Relaxed surfaces of Ag2MgF4 (I4/mmm)

Miller indices refer to the conventional cell with roughly a = 4.0 Å, c = 12.9 Å. A slab's termination, or an adsorbate's site, needn't be the most stable one. Unless it was free, the lattice is the bulk crystal's, which may come from another functional.

A (110) slab (8 Ag, 16 F and 4 Mg atoms), relaxed in r2SCAN+rVV10 with the first 12 atoms held:
28
Lattice="5.5278 0 0 -2.7639 6.1872 0 0 0 25.4557" pbc="T T F"
Mg 2.764 0 11.346
Ag 0 1.887 11.346
F 2.764 2.004 11.346
F 0 4.183 11.346
Ag 2.764 4.3 11.346
F 1.382 0 12.728
F 4.146 0 12.728
Mg 0 0 14.11
Ag 2.764 1.887 14.11
F 0 2.004 14.11
F 2.764 4.183 14.11
Ag 0 4.3 14.11
F 1.765 0 7.752
F -0.219 1.919 8.556
F 2.544 4.268 8.556
Mg 0.068 0 8.668
Ag 2.644 1.977 8.712
Ag -0.12 4.211 8.712
F 3.922 0 9.768
F 1.101 0 10.279
F 3.864 0 15.176
F 1.158 0 15.688
Ag -0.12 1.977 16.744
Ag 2.644 4.211 16.744
Mg 2.832 0 16.788
F 2.544 1.919 16.9
F -0.219 4.268 16.9
F 4.529 0 17.704

A (100) slab (12 Ag, 24 F and 6 Mg atoms), relaxed in r2SCAN+rVV10 with the first 14 atoms held:
42
Lattice="3.9088 0 0 0 12.3744 0 0 0 24.1719" pbc="T T F"
Mg 0 0 11.109
F 1.954 0 11.109
F 0 2.004 11.109
Ag 0 4.3 11.109
F 1.954 6.187 11.109
Ag 0 8.074 11.109
F 0 10.37 11.109
F 0 0 13.063
Ag 1.954 1.887 13.063
F 1.954 4.183 13.063
F 0 6.187 13.063
Mg 1.954 6.187 13.063
F 1.954 8.191 13.063
Ag 1.954 10.487 13.063
F 1.954 0 7.069
Mg 0 0 7.295
F 1.954 6.187 7.256
F 0 1.981 7.425
F 0 10.393 7.425
Ag 0 4.259 7.596
Ag 0 8.116 7.596
F 0 0 9.2
Ag 1.954 1.838 9.162
F 0 6.187 9.232
Mg 1.954 6.187 9.176
Ag 1.954 10.536 9.162
F 1.954 4.195 9.252
F 1.954 8.18 9.252
F 1.954 0 14.94
F 0 1.993 14.92
F 0 10.382 14.92
Mg 0 0 14.995
Ag 0 4.349 15.01
F 1.954 6.187 14.972
Ag 0 8.025 15.01
Ag 1.954 1.929 16.576
Ag 1.954 10.446 16.576
F 1.954 4.206 16.747
F 1.954 8.168 16.747
F 0 0 16.916
Mg 1.954 6.187 16.877
F 0 6.187 17.103

A (001) slab (6 Ag, 12 F and 3 Mg atoms), relaxed in r2SCAN+rVV10:
21
Lattice="3.9088 0 0 0 3.9088 0 0 0 30.7829" pbc="T T F"
F 0 0 7.394
Ag 1.954 1.954 7.593
Mg 0 0 9.344
F 1.954 0 9.363
F 0 1.954 9.363
Ag 1.954 1.954 11.172
F 0 0 11.314
F 1.954 1.954 13.431
Ag 0 0 13.578
F 1.954 0 15.391
F 0 1.954 15.391
Mg 1.954 1.954 15.391
Ag 0 0 17.205
F 1.954 1.954 17.352
F 0 0 19.468
Ag 1.954 1.954 19.611
Mg 0 0 21.439
F 1.954 0 21.42
F 0 1.954 21.42
Ag 1.954 1.954 23.19
F 0 0 23.389

A (001) slab (8 Ag, 16 F and 4 Mg atoms), relaxed in r2SCAN+rVV10 with the first 10 atoms held:
28
Lattice="3.9088 0 0 0 3.9088 0 0 0 36.9701" pbc="T T F"
F 1.954 0 15.391
F 0 1.954 15.391
Mg 1.954 1.954 15.391
Ag 0 0 17.279
F 1.954 1.954 17.396
F 0 0 19.574
Ag 1.954 1.954 19.691
Mg 0 0 21.579
F 1.954 0 21.579
F 0 1.954 21.579
F 0 0 7.395
Ag 1.954 1.954 7.593
Mg 0 0 9.346
F 1.954 0 9.364
F 0 1.954 9.364
Ag 1.954 1.954 11.171
F 0 0 11.316
F 1.954 1.954 13.431
Ag 0 0 13.582
Ag 1.954 1.954 23.388
F 0 0 23.539
F 1.954 1.954 25.654
Ag 0 0 25.799
F 1.954 0 27.606
F 0 1.954 27.606
Mg 1.954 1.954 27.625
Ag 0 0 29.377
F 1.954 1.954 29.575
